Relaxed structures from a DFT study of an adlayer of CH3 on Ni(111)

They can include metastable forms and reference structures, such as a clean host or a free molecule. Learned potentials proposed many of the starting structures, and made any amorphous part.

A slab (C7H21Ni64, net moment 37.6 μB), relaxed in rev-vdW-DF2 with the first 32 atoms held:
92
Lattice="9.8909 0 0 -4.9455 8.5658 0 0 0 22.5" pbc="T T F"
Ni 0 0 6
Ni 2.473 0 6
Ni 4.946 0 6
Ni 7.418 0 6
Ni -1.236 2.141 6
Ni 1.236 2.141 6
Ni 3.709 2.141 6
Ni 6.182 2.141 6
Ni -2.473 4.283 6
Ni 0 4.283 6
Ni 2.473 4.283 6
Ni 4.946 4.283 6
Ni -3.709 6.424 6
Ni -1.236 6.424 6
Ni 1.236 6.424 6
Ni 3.709 6.424 6
Ni 0 1.428 8.019
Ni 2.473 1.428 8.019
Ni 4.946 1.428 8.019
Ni 7.418 1.428 8.019
Ni -1.236 3.569 8.019
Ni 1.236 3.569 8.019
Ni 3.709 3.569 8.019
Ni 6.182 3.569 8.019
Ni -2.473 5.71 8.019
Ni 0 5.71 8.019
Ni 2.473 5.71 8.019
Ni 4.946 5.71 8.019
Ni -3.709 7.852 8.019
Ni -1.236 7.852 8.019
Ni 1.236 7.852 8.019
Ni 3.709 7.852 8.019
Ni 1.253 0.704 10.046
Ni 3.701 0.707 10.039
Ni 6.188 0.709 10.02
Ni 8.652 0.7 10.027
Ni 7.42 2.845 10.032
Ni 0.009 2.854 10.025
Ni 4.947 2.859 10.025
Ni -1.222 4.998 10.008
Ni 3.696 4.977 10.037
Ni 6.191 4.991 10.014
Ni -2.46 7.142 10.049
Ni 0.01 7.138 10.049
Ni 2.486 7.119 10.031
Ni 4.955 7.14 10.028
Ni 2.471 2.846 10.063
Ni 1.251 4.994 10.061
Ni 0.007 0.01 12.042
Ni 4.925 0.017 12.02
Ni 1.233 2.126 12.042
Ni 3.722 2.141 12.044
Ni 6.195 2.149 12.021
Ni 8.644 2.101 12.015
Ni -2.421 4.269 12.013
Ni 0.005 4.305 12.035
Ni 4.968 4.3 12.014
Ni -3.696 6.431 12.008
Ni -1.215 6.397 12.049
Ni 3.745 6.395 12.031
Ni 2.467 8.507 12.04
Ni 1.296 6.439 12.092
Ni 2.447 4.232 12.179
Ni -2.459 8.525 12.183
C -0.223 1.379 13.64
C 5.041 1.612 13.625
C -1.26 4.913 13.643
C 5.155 5.647 13.625
C 1.854 7.338 13.818
H 8.746 1.89 14.015
H 5.983 2.111 13.978
H -2.178 4.403 14.026
H 5.163 4.598 14.006
H 6.088 6.101 14.02
H 2.235 8.366 14.033
H 9.626 0.352 14.068
H 5.023 0.618 14.101
H 0.631 1.884 14.123
H 4.214 2.193 14.081
C 2.3 3.982 14.118
H -0.411 4.352 14.085
H -1.25 5.918 14.112
H 4.322 6.162 14.135
C -2.432 8.398 14.134
H 2.52 6.644 14.347
H 0.865 7.283 14.306
H 2.559 0.859 14.528
H 2.158 2.948 14.465
H 1.478 4.592 14.518
H -3.336 7.919 14.533
H -1.554 7.853 14.514
H 3.239 4.348 14.556

A slab (C7H21Ni64, net moment 37.9 μB), relaxed in rev-vdW-DF2 with the first 32 atoms held:
92
Lattice="9.8909 0 0 -4.9455 8.5658 0 0 0 22.5" pbc="T T F"
Ni 0 0 6
Ni 2.473 0 6
Ni 4.946 0 6
Ni 7.418 0 6
Ni -1.236 2.141 6
Ni 1.236 2.141 6
Ni 3.709 2.141 6
Ni 6.182 2.141 6
Ni -2.473 4.283 6
Ni 0 4.283 6
Ni 2.473 4.283 6
Ni 4.946 4.283 6
Ni -3.709 6.424 6
Ni -1.236 6.424 6
Ni 1.236 6.424 6
Ni 3.709 6.424 6
Ni 0 1.428 8.019
Ni 2.473 1.428 8.019
Ni 4.946 1.428 8.019
Ni 7.418 1.428 8.019
Ni -1.236 3.569 8.019
Ni 1.236 3.569 8.019
Ni 3.709 3.569 8.019
Ni 6.182 3.569 8.019
Ni -2.473 5.71 8.019
Ni 0 5.71 8.019
Ni 2.473 5.71 8.019
Ni 4.946 5.71 8.019
Ni -3.709 7.852 8.019
Ni -1.236 7.852 8.019
Ni 1.236 7.852 8.019
Ni 3.709 7.852 8.019
Ni 6.185 0.706 10.008
Ni 8.667 0.698 10.035
Ni 0.009 2.847 10.007
Ni 7.427 2.848 10.023
Ni 2.471 2.851 10.026
Ni 4.952 2.852 10.017
Ni -1.224 4.998 10.017
Ni 3.71 5.011 10.027
Ni 6.184 4.99 10.019
Ni 4.961 7.132 10.033
Ni -2.457 7.154 10.045
Ni 1.248 0.7 10.066
Ni 3.71 0.711 10.058
Ni 1.245 5.004 10.052
Ni 0.003 7.131 10.065
Ni 2.466 7.128 10.054
Ni 7.388 0.017 12.026
Ni -1.195 2.14 12.019
Ni 1.216 2.125 12.046
Ni 6.202 2.12 12.015
Ni 3.695 2.157 12.025
Ni 0.03 4.245 12.022
Ni 2.5 4.304 12.035
Ni 4.941 4.271 12.013
Ni 7.408 4.261 11.996
Ni -3.665 6.401 12.028
Ni -1.228 6.405 12.044
Ni 4.97 0.003 12.056
Ni 3.731 6.463 12.054
Ni 4.961 8.5 12.083
Ni 2.511 0.034 12.191
Ni 1.223 6.387 12.183
C -0.057 2.811 13.646
C 3.764 3.662 13.621
C -2.462 5.476 13.63
C 6.194 0.874 13.653
C 4.464 7.559 13.81
H 6.169 1.925 14.034
H 4.663 4.189 14.026
H -2.466 4.409 13.973
H 3.891 6.623 14.022
C 2.636 0.233 14.136
H 5.313 0.365 14.092
H 7.077 0.404 14.124
H -0.922 2.243 14.064
H 0.851 2.359 14.099
H 3.779 2.652 14.073
H -0.138 3.832 14.072
H 2.89 4.186 14.068
H -3.329 5.943 14.129
H -1.552 5.926 14.074
C 1.113 6.282 14.134
H 5.428 7.439 14.319
H 3.919 8.365 14.329
H 1.683 0.618 14.527
H 3.437 0.886 14.507
H 1.133 5.256 14.528
H 0.198 6.772 14.505
H 1.973 6.824 14.552
H -2.141 7.8 14.563

A slab (C8H24Ni64, net moment 36.5 μB), relaxed in rev-vdW-DF2 with the first 32 atoms held:
96
Lattice="9.8909 0 0 -4.9455 8.5658 0 0 0 22.5" pbc="T T F"
Ni 0 0 6
Ni 2.473 0 6
Ni 4.946 0 6
Ni 7.418 0 6
Ni -1.236 2.141 6
Ni 1.236 2.141 6
Ni 3.709 2.141 6
Ni 6.182 2.141 6
Ni -2.473 4.283 6
Ni 0 4.283 6
Ni 2.473 4.283 6
Ni 4.946 4.283 6
Ni -3.709 6.424 6
Ni -1.236 6.424 6
Ni 1.236 6.424 6
Ni 3.709 6.424 6
Ni 0 1.428 8.019
Ni 2.473 1.428 8.019
Ni 4.946 1.428 8.019
Ni 7.418 1.428 8.019
Ni -1.236 3.569 8.019
Ni 1.236 3.569 8.019
Ni 3.709 3.569 8.019
Ni 6.182 3.569 8.019
Ni -2.473 5.71 8.019
Ni 0 5.71 8.019
Ni 2.473 5.71 8.019
Ni 4.946 5.71 8.019
Ni -3.709 7.852 8.019
Ni -1.236 7.852 8.019
Ni 1.236 7.852 8.019
Ni 3.709 7.852 8.019
Ni 1.24 0.712 10.047
Ni 3.702 0.702 10.035
Ni 6.192 0.708 10.024
Ni 8.661 0.726 10.035
Ni -0.007 2.844 10.035
Ni 2.483 2.849 10.024
Ni 4.952 2.867 10.035
Ni 7.422 2.853 10.047
Ni -1.226 4.991 10.024
Ni 1.243 5.009 10.035
Ni 3.713 4.995 10.047
Ni 6.175 4.985 10.035
Ni 0.003 7.136 10.047
Ni 2.466 7.126 10.035
Ni 4.955 7.132 10.024
Ni -2.466 7.15 10.035
Ni 0.011 0.001 12.019
Ni 1.241 2.131 12.019
Ni 3.741 2.123 12.015
Ni 6.193 2.143 12.019
Ni 0.032 4.265 12.015
Ni 2.484 4.284 12.019
Ni 7.423 4.273 12.019
Ni -3.678 6.406 12.016
Ni -1.225 6.426 12.019
Ni 3.714 6.414 12.019
Ni 2.504 8.548 12.016
Ni 0.005 8.556 12.019
Ni 2.437 0.02 12.181
Ni 8.619 2.162 12.181
Ni 4.91 4.303 12.181
Ni 1.201 6.445 12.181
C 4.993 1.4 13.563
C 1.284 3.542 13.563
C -2.425 5.683 13.563
C 3.757 7.824 13.563
H 4.988 0.378 13.992
H 4.111 1.91 14.001
H 5.876 1.916 13.991
H 1.279 2.519 13.992
H 0.402 4.051 14
H 2.167 4.058 13.991
H -2.431 4.661 13.992
H -3.307 6.193 14.001
H -1.542 6.199 13.991
H 3.751 6.802 13.992
H 2.875 8.334 14.001
H 4.639 8.341 13.991
C 2.297 0.101 14.142
C 8.479 2.243 14.142
C 4.77 4.384 14.142
C 1.061 6.526 14.142
H 2.305 1.121 14.549
H -0.518 1.727 14.521
H 7.6 1.726 14.549
H -1.403 3.262 14.549
H 3.891 3.867 14.549
H 5.664 3.868 14.521
H 4.778 5.404 14.549
H 0.182 6.008 14.549
H 1.955 6.01 14.521
H 1.069 7.545 14.549
H -3.527 8.15 14.549
H -1.754 8.151 14.521

A slab (C8H24Ni64, net moment 36.5 μB), relaxed in rev-vdW-DF2 with the first 32 atoms held:
96
Lattice="9.8909 0 0 -4.9455 8.5658 0 0 0 22.5" pbc="T T F"
Ni 0 0 6
Ni 2.473 0 6
Ni 4.946 0 6
Ni 7.418 0 6
Ni -1.236 2.141 6
Ni 1.236 2.141 6
Ni 3.709 2.141 6
Ni 6.182 2.141 6
Ni -2.473 4.283 6
Ni 0 4.283 6
Ni 2.473 4.283 6
Ni 4.946 4.283 6
Ni -3.709 6.424 6
Ni -1.236 6.424 6
Ni 1.236 6.424 6
Ni 3.709 6.424 6
Ni 0 1.428 8.019
Ni 2.473 1.428 8.019
Ni 4.946 1.428 8.019
Ni 7.418 1.428 8.019
Ni -1.236 3.569 8.019
Ni 1.236 3.569 8.019
Ni 3.709 3.569 8.019
Ni 6.182 3.569 8.019
Ni -2.473 5.71 8.019
Ni 0 5.71 8.019
Ni 2.473 5.71 8.019
Ni 4.946 5.71 8.019
Ni -3.709 7.852 8.019
Ni -1.236 7.852 8.019
Ni 1.236 7.852 8.019
Ni 3.709 7.852 8.019
Ni 1.24 0.712 10.048
Ni 3.702 0.702 10.035
Ni 6.192 0.708 10.024
Ni 8.661 0.726 10.035
Ni -0.007 2.843 10.035
Ni 2.483 2.849 10.024
Ni 4.952 2.867 10.035
Ni 7.422 2.853 10.048
Ni -1.226 4.991 10.024
Ni 1.243 5.009 10.035
Ni 3.713 4.995 10.048
Ni 6.175 4.985 10.035
Ni 0.004 7.136 10.048
Ni 2.466 7.126 10.035
Ni 4.956 7.132 10.024
Ni -2.466 7.15 10.035
Ni 0.011 0.001 12.02
Ni 1.241 2.131 12.02
Ni 3.741 2.123 12.016
Ni 6.193 2.143 12.02
Ni 0.032 4.264 12.016
Ni 2.484 4.284 12.02
Ni 7.423 4.273 12.02
Ni -3.677 6.406 12.016
Ni -1.225 6.426 12.019
Ni 3.714 6.414 12.02
Ni 2.505 8.547 12.016
Ni 0.005 8.555 12.019
Ni 2.437 0.02 12.182
Ni 8.619 2.162 12.182
Ni 4.91 4.303 12.182
Ni 1.201 6.445 12.182
C 4.994 1.399 13.563
C 1.285 3.541 13.563
C -2.424 5.683 13.563
C 3.758 7.824 13.563
H 4.989 0.377 13.993
H 4.112 1.908 14.002
H 5.876 1.915 13.993
H 1.279 2.519 13.992
H 0.403 4.051 14.002
H 2.168 4.057 13.993
H -2.429 4.66 13.993
H -3.306 6.191 14.002
H -1.542 6.199 13.993
H 3.752 6.802 13.993
H 2.876 8.334 14.002
H 4.641 8.34 13.992
C 2.297 0.101 14.142
C 8.48 2.243 14.142
C 4.771 4.384 14.142
C 1.061 6.526 14.143
H -0.518 1.726 14.522
H 7.6 1.727 14.55
H -1.401 3.263 14.55
H 3.892 3.866 14.55
H 5.665 3.868 14.522
H 4.779 5.404 14.55
H 1.954 6.008 14.523
H -3.526 8.149 14.55
H -1.754 8.151 14.523
H 2.306 1.121 14.55
H 0.182 6.01 14.55
H 1.073 7.545 14.55

A slab (C8H24Ni64, net moment 36.5 μB), relaxed in rev-vdW-DF2 with the first 32 atoms held:
96
Lattice="9.8909 0 0 -4.9455 8.5658 0 0 0 22.5" pbc="T T F"
Ni 0 0 6
Ni 2.473 0 6
Ni 4.946 0 6
Ni 7.418 0 6
Ni -1.236 2.141 6
Ni 1.236 2.141 6
Ni 3.709 2.141 6
Ni 6.182 2.141 6
Ni -2.473 4.283 6
Ni 0 4.283 6
Ni 2.473 4.283 6
Ni 4.946 4.283 6
Ni -3.709 6.424 6
Ni -1.236 6.424 6
Ni 1.236 6.424 6
Ni 3.709 6.424 6
Ni 0 1.428 8.019
Ni 2.473 1.428 8.019
Ni 4.946 1.428 8.019
Ni 7.418 1.428 8.019
Ni -1.236 3.569 8.019
Ni 1.236 3.569 8.019
Ni 3.709 3.569 8.019
Ni 6.182 3.569 8.019
Ni -2.473 5.71 8.019
Ni 0 5.71 8.019
Ni 2.473 5.71 8.019
Ni 4.946 5.71 8.019
Ni -3.709 7.852 8.019
Ni -1.236 7.852 8.019
Ni 1.236 7.852 8.019
Ni 3.709 7.852 8.019
Ni 1.24 0.712 10.048
Ni 3.702 0.702 10.036
Ni 6.192 0.708 10.024
Ni 8.661 0.726 10.036
Ni -0.007 2.844 10.036
Ni 2.483 2.849 10.024
Ni 4.952 2.867 10.036
Ni 7.422 2.853 10.048
Ni -1.226 4.991 10.024
Ni 1.243 5.009 10.035
Ni 3.713 4.995 10.048
Ni 6.175 4.985 10.035
Ni 0.004 7.136 10.048
Ni 2.466 7.126 10.035
Ni 4.956 7.132 10.024
Ni -2.466 7.15 10.036
Ni 0.011 0.002 12.02
Ni 1.241 2.131 12.02
Ni 3.741 2.123 12.016
Ni 6.193 2.143 12.02
Ni 0.032 4.265 12.016
Ni 2.484 4.284 12.02
Ni 7.423 4.273 12.02
Ni -3.677 6.406 12.016
Ni -1.225 6.426 12.02
Ni 3.713 6.415 12.02
Ni 2.504 8.548 12.016
Ni 0.004 8.556 12.02
Ni 2.437 0.021 12.182
Ni 8.619 2.162 12.182
Ni 4.91 4.304 12.182
Ni 1.201 6.445 12.182
C 4.993 1.401 13.564
C 1.284 3.542 13.564
C -2.424 5.683 13.563
C 3.757 7.825 13.563
H 4.989 0.38 13.993
H 4.111 1.909 14.002
H 5.876 1.918 13.993
H 1.278 2.52 13.993
H 0.402 4.051 14.002
H 2.166 4.058 13.993
H -2.43 4.661 13.993
H -3.306 6.192 14.002
H -1.542 6.199 13.993
H 3.751 6.803 13.992
H 2.875 8.334 14.001
H 4.64 8.341 13.993
C 2.297 0.102 14.143
C 8.478 2.243 14.143
C 4.77 4.386 14.143
C 1.061 6.527 14.143
H -0.519 1.727 14.522
H 3.891 3.868 14.55
H 5.664 3.87 14.523
H 4.778 5.405 14.55
H 1.954 6.01 14.523
H 1.069 7.546 14.55
H -1.754 8.152 14.523
H 2.304 1.121 14.55
H 7.6 1.726 14.55
H -1.404 3.263 14.55
H 0.182 6.009 14.55
H -3.526 8.149 14.55

A slab (C8H24Ni64, net moment 36.4 μB), relaxed in rev-vdW-DF2 with the first 32 atoms held:
96
Lattice="9.8909 0 0 -4.9455 8.5658 0 0 0 22.5" pbc="T T F"
Ni 0 0 6
Ni 2.473 0 6
Ni 4.946 0 6
Ni 7.418 0 6
Ni -1.236 2.141 6
Ni 1.236 2.141 6
Ni 3.709 2.141 6
Ni 6.182 2.141 6
Ni -2.473 4.283 6
Ni 0 4.283 6
Ni 2.473 4.283 6
Ni 4.946 4.283 6
Ni -3.709 6.424 6
Ni -1.236 6.424 6
Ni 1.236 6.424 6
Ni 3.709 6.424 6
Ni 0 1.428 8.019
Ni 2.473 1.428 8.019
Ni 4.946 1.428 8.019
Ni 7.418 1.428 8.019
Ni -1.236 3.569 8.019
Ni 1.236 3.569 8.019
Ni 3.709 3.569 8.019
Ni 6.182 3.569 8.019
Ni -2.473 5.71 8.019
Ni 0 5.71 8.019
Ni 2.473 5.71 8.019
Ni 4.946 5.71 8.019
Ni -3.709 7.852 8.019
Ni -1.236 7.852 8.019
Ni 1.236 7.852 8.019
Ni 3.709 7.852 8.019
Ni 1.228 0.704 10.035
Ni 3.728 0.705 10.036
Ni 6.174 0.704 10.035
Ni 8.673 0.705 10.036
Ni 0.005 2.85 10.049
Ni 4.95 2.85 10.049
Ni 2.478 2.859 10.023
Ni 7.424 2.859 10.023
Ni -1.218 4.987 10.036
Ni 1.228 4.987 10.035
Ni 3.728 4.987 10.037
Ni 6.174 4.987 10.035
Ni -2.467 7.142 10.023
Ni 0.005 7.133 10.049
Ni 2.478 7.142 10.023
Ni 4.951 7.133 10.049
Ni 2.48 0.019 12.019
Ni 7.425 0.019 12.019
Ni -1.223 2.134 12.018
Ni 1.238 2.132 12.019
Ni 3.723 2.134 12.018
Ni 6.183 2.132 12.019
Ni -2.466 4.302 12.019
Ni 2.48 4.302 12.019
Ni -1.223 6.417 12.018
Ni 1.238 6.415 12.019
Ni 3.723 6.417 12.018
Ni 6.183 6.415 12.019
Ni 0.008 4.223 12.181
Ni 4.954 4.223 12.181
Ni 0.008 8.505 12.181
Ni 4.954 8.505 12.181
C 2.484 1.461 13.564
C 7.43 1.461 13.564
C -2.461 5.744 13.564
C 2.485 5.744 13.564
H 2.484 0.443 14.003
H 7.43 0.442 14.002
H 1.595 1.966 13.992
H 3.371 1.968 13.995
H 6.541 1.966 13.993
H 8.317 1.968 13.995
H -2.461 4.726 14.002
H 2.485 4.725 14.003
H -3.35 6.249 13.992
H 1.596 6.249 13.992
H -1.574 6.251 13.994
H 3.371 6.251 13.995
C 0.013 4.056 14.141
C 4.958 4.056 14.14
C 0.013 8.338 14.141
C 4.958 8.338 14.141
H 0.012 0.805 14.519
H 4.958 0.805 14.519
H -0.874 3.552 14.549
H 0.901 3.555 14.548
H 4.072 3.551 14.549
H 5.847 3.556 14.548
H 0.012 5.088 14.519
H 4.957 5.088 14.519
H -4.045 7.838 14.548
H -0.874 7.835 14.549
H 0.901 7.838 14.548
H 4.072 7.835 14.549

A slab (C9H27Ni64, net moment 36.7 μB), relaxed in rev-vdW-DF2 with the first 32 atoms held:
100
Lattice="9.8909 0 0 -4.9455 8.5658 0 0 0 22.5" pbc="T T F"
Ni 0 0 6
Ni 2.473 0 6
Ni 4.946 0 6
Ni 7.418 0 6
Ni -1.236 2.141 6
Ni 1.236 2.141 6
Ni 3.709 2.141 6
Ni 6.182 2.141 6
Ni -2.473 4.283 6
Ni 0 4.283 6
Ni 2.473 4.283 6
Ni 4.946 4.283 6
Ni -3.709 6.424 6
Ni -1.236 6.424 6
Ni 1.236 6.424 6
Ni 3.709 6.424 6
Ni 0 1.428 8.019
Ni 2.473 1.428 8.019
Ni 4.946 1.428 8.019
Ni 7.418 1.428 8.019
Ni -1.236 3.569 8.019
Ni 1.236 3.569 8.019
Ni 3.709 3.569 8.019
Ni 6.182 3.569 8.019
Ni -2.473 5.71 8.019
Ni 0 5.71 8.019
Ni 2.473 5.71 8.019
Ni 4.946 5.71 8.019
Ni -3.709 7.852 8.019
Ni -1.236 7.852 8.019
Ni 1.236 7.852 8.019
Ni 3.709 7.852 8.019
Ni 1.251 0.714 10
Ni 6.175 0.693 10.031
Ni 8.652 0.7 9.999
Ni 0 2.862 10.05
Ni 2.467 2.861 10.011
Ni 4.95 2.852 9.99
Ni 7.432 2.85 10.002
Ni 3.71 4.989 10.021
Ni 6.202 5.016 10.034
Ni 4.965 7.116 10.029
Ni 3.722 0.701 10.053
Ni -1.214 4.997 10.051
Ni 1.23 4.996 10.095
Ni -2.47 7.137 10.072
Ni 0.012 7.133 10.095
Ni 2.463 7.112 10.054
Ni -4.934 8.553 11.943
Ni 1.237 2.115 12.015
Ni 6.174 2.129 11.967
Ni 8.657 2.063 12.041
Ni 3.712 2.163 11.986
Ni 7.438 4.243 11.996
Ni 4.991 4.277 11.979
Ni -1.251 6.43 12.047
Ni 3.76 6.405 12.014
Ni 2.48 8.554 12.008
Ni 2.454 0.053 12.082
Ni 2.503 4.261 12.064
Ni 4.952 0.032 12.191
Ni -0.011 4.222 12.178
Ni 1.252 6.398 12.221
Ni -3.691 6.454 12.305
C 6.303 3.463 13.573
C 8.298 0.905 13.706
C 1.727 0.986 13.755
C 3.211 3.614 13.802
C -2.331 6.486 13.841
C 4.8 6.567 13.825
H 6.109 2.434 13.933
H -1.21 6.424 13.861
H 3.687 6.466 13.865
H 2.803 8.521 13.892
H 1.197 1.942 13.95
H 3.833 2.726 13.987
H 7.281 3.743 14
C 4.947 0.37 14.123
C -0.265 3.858 14.098
H 5.551 4.084 14.072
H 1.113 0.221 14.235
H 9.267 0.757 14.189
C 1.434 6.338 14.177
H 2.672 1.046 14.302
H 7.756 1.663 14.282
H 2.278 3.436 14.341
H 3.724 4.451 14.283
H -0.644 2.879 14.392
H -2.668 5.615 14.412
H -2.568 7.386 14.415
H 5.001 7.496 14.366
H 5.964 0.338 14.523
H 4.505 1.316 14.451
H -0.924 4.624 14.519
H 1.976 5.451 14.504
H 5.173 5.751 14.457
H 0.716 3.996 14.558
H 0.433 6.314 14.619
H 1.948 7.218 14.577
H -0.578 8.126 14.581

A slab (C9H27Ni64, net moment 36.9 μB), relaxed in rev-vdW-DF2 with the first 32 atoms held:
100
Lattice="9.8909 0 0 -4.9455 8.5658 0 0 0 22.5" pbc="T T F"
Ni 0 0 6
Ni 2.473 0 6
Ni 4.946 0 6
Ni 7.418 0 6
Ni -1.236 2.141 6
Ni 1.236 2.141 6
Ni 3.709 2.141 6
Ni 6.182 2.141 6
Ni -2.473 4.283 6
Ni 0 4.283 6
Ni 2.473 4.283 6
Ni 4.946 4.283 6
Ni -3.709 6.424 6
Ni -1.236 6.424 6
Ni 1.236 6.424 6
Ni 3.709 6.424 6
Ni 0 1.428 8.019
Ni 2.473 1.428 8.019
Ni 4.946 1.428 8.019
Ni 7.418 1.428 8.019
Ni -1.236 3.569 8.019
Ni 1.236 3.569 8.019
Ni 3.709 3.569 8.019
Ni 6.182 3.569 8.019
Ni -2.473 5.71 8.019
Ni 0 5.71 8.019
Ni 2.473 5.71 8.019
Ni 4.946 5.71 8.019
Ni -3.709 7.852 8.019
Ni -1.236 7.852 8.019
Ni 1.236 7.852 8.019
Ni 3.709 7.852 8.019
Ni 1.246 0.705 10.014
Ni 3.721 0.692 10.047
Ni 6.17 0.706 10.036
Ni 8.654 0.702 9.99
Ni 0.011 2.868 10.038
Ni 2.469 2.853 9.996
Ni 4.953 2.854 9.993
Ni 7.426 2.863 10.008
Ni 3.71 5.002 10.004
Ni 2.47 7.116 10.049
Ni 4.973 7.124 10.047
Ni -1.224 4.992 10.069
Ni 1.218 5.008 10.066
Ni 6.197 5.012 10.061
Ni -2.469 7.13 10.075
Ni 0.013 7.137 10.094
Ni 9.866 0.012 11.999
Ni 1.244 2.106 12.015
Ni 3.731 2.145 11.964
Ni 8.672 2.107 11.979
Ni 6.196 2.156 12.005
Ni 2.458 4.285 11.973
Ni 4.925 4.27 11.988
Ni -1.233 6.421 12.04
Ni 3.775 6.419 12.032
Ni 2.472 8.554 11.987
Ni 2.449 0.042 12.08
Ni 7.412 4.223 12.067
Ni 4.968 0.038 12.198
Ni 0.017 4.227 12.197
Ni 1.276 6.416 12.22
Ni -3.672 6.428 12.316
C 3.579 3.562 13.537
C 8.512 0.725 13.571
C 1.807 0.979 13.776
C 6.715 3.311 13.755
C -2.246 6.42 13.831
H -1.118 6.406 13.832
H 7.569 0.253 13.91
H 2.585 3.924 13.87
H 3.823 6.432 13.942
C 4.933 6.434 13.883
H 8.477 1.731 14.009
H 1.411 1.993 13.986
H 6.335 2.292 13.974
H 3.644 2.548 13.958
H 9.305 0.194 14.102
C 4.988 0.355 14.139
C 0.02 3.892 14.137
H 4.301 4.162 14.093
C 1.586 6.398 14.161
H 1.138 0.291 14.298
H 2.775 0.927 14.283
H 7.681 3.385 14.265
H 6.033 3.994 14.265
H -2.532 5.532 14.4
H -2.51 7.312 14.407
H 4.626 1.334 14.469
H -0.332 2.907 14.459
H 2.136 5.519 14.507
H 5.258 5.564 14.465
H 2.128 7.275 14.524
H 5.253 7.306 14.462
H 5.985 0.24 14.574
H 1.013 4.02 14.578
H -0.632 4.654 14.581
H 0.598 6.391 14.634
H -0.6 8.152 14.584

A slab (C9H27Ni64, net moment 36.6 μB), relaxed in rev-vdW-DF2 with the first 32 atoms held:
100
Lattice="9.8909 0 0 -4.9455 8.5658 0 0 0 22.5" pbc="T T F"
Ni 0 0 6
Ni 2.473 0 6
Ni 4.946 0 6
Ni 7.418 0 6
Ni -1.236 2.141 6
Ni 1.236 2.141 6
Ni 3.709 2.141 6
Ni 6.182 2.141 6
Ni -2.473 4.283 6
Ni 0 4.283 6
Ni 2.473 4.283 6
Ni 4.946 4.283 6
Ni -3.709 6.424 6
Ni -1.236 6.424 6
Ni 1.236 6.424 6
Ni 3.709 6.424 6
Ni 0 1.428 8.019
Ni 2.473 1.428 8.019
Ni 4.946 1.428 8.019
Ni 7.418 1.428 8.019
Ni -1.236 3.569 8.019
Ni 1.236 3.569 8.019
Ni 3.709 3.569 8.019
Ni 6.182 3.569 8.019
Ni -2.473 5.71 8.019
Ni 0 5.71 8.019
Ni 2.473 5.71 8.019
Ni 4.946 5.71 8.019
Ni -3.709 7.852 8.019
Ni -1.236 7.852 8.019
Ni 1.236 7.852 8.019
Ni 3.709 7.852 8.019
Ni 1.238 0.691 10.022
Ni 3.714 0.71 9.991
Ni 6.204 0.725 10.047
Ni 8.654 0.698 10.037
Ni 0.01 2.841 10.005
Ni 2.46 2.857 10.046
Ni 4.937 2.864 10.023
Ni 7.412 2.855 10.005
Ni -1.221 5.002 10.005
Ni 1.258 4.993 10.04
Ni 6.179 5.006 10.038
Ni -2.462 7.114 10.048
Ni 0.025 7.14 10.023
Ni 3.698 5.005 10.087
Ni 2.499 7.144 10.086
Ni 4.95 7.113 10.085
Ni 4.952 0.039 11.999
Ni 3.682 2.109 12.001
Ni 8.623 2.146 11.978
Ni 0.019 4.238 11.981
Ni -2.434 4.306 11.979
Ni 4.942 4.285 12.029
Ni 1.261 6.428 12.028
Ni -2.422 8.54 11.999
Ni 4.955 8.546 12.027
Ni 1.209 2.06 12.074
Ni 6.143 2.207 12.078
Ni -1.139 6.424 12.078
Ni 7.395 0.055 12.164
Ni 2.447 4.217 12.164
Ni -3.63 6.418 12.165
Ni 3.719 6.418 12.242
C 3.722 0.709 13.626
C -1.221 3.563 13.572
C 0.6 1.016 13.751
C 5.555 3.256 13.757
C 0.068 6.413 13.755
H 0.051 0.053 13.877
H 4.994 4.211 13.881
H 1.178 6.416 13.875
H 4.726 0.522 14.041
H 3.382 1.669 14.046
H 8.333 2.599 13.99
H -0.218 3.753 13.991
H -1.887 4.336 13.992
H -1.885 8.497 14.043
C 7.168 0.454 14.078
C 2.219 3.811 14.078
C -3.161 6.416 14.077
C 3.723 6.414 14.205
H 1.53 0.872 14.305
H -0.003 1.742 14.299
H 4.968 2.522 14.311
H 6.485 3.418 14.306
H -0.259 5.529 14.306
H -0.266 7.291 14.311
H 6.677 1.388 14.358
H 1.658 2.919 14.36
H -2.107 6.377 14.358
H 8.169 0.451 14.522
H 3.219 3.732 14.519
H 1.722 4.679 14.521
H 6.229 5.551 14.523
H -3.591 7.322 14.518
H 1.653 8.196 14.521
H 4.184 5.507 14.603
H 2.707 6.469 14.602
H 4.279 7.267 14.602
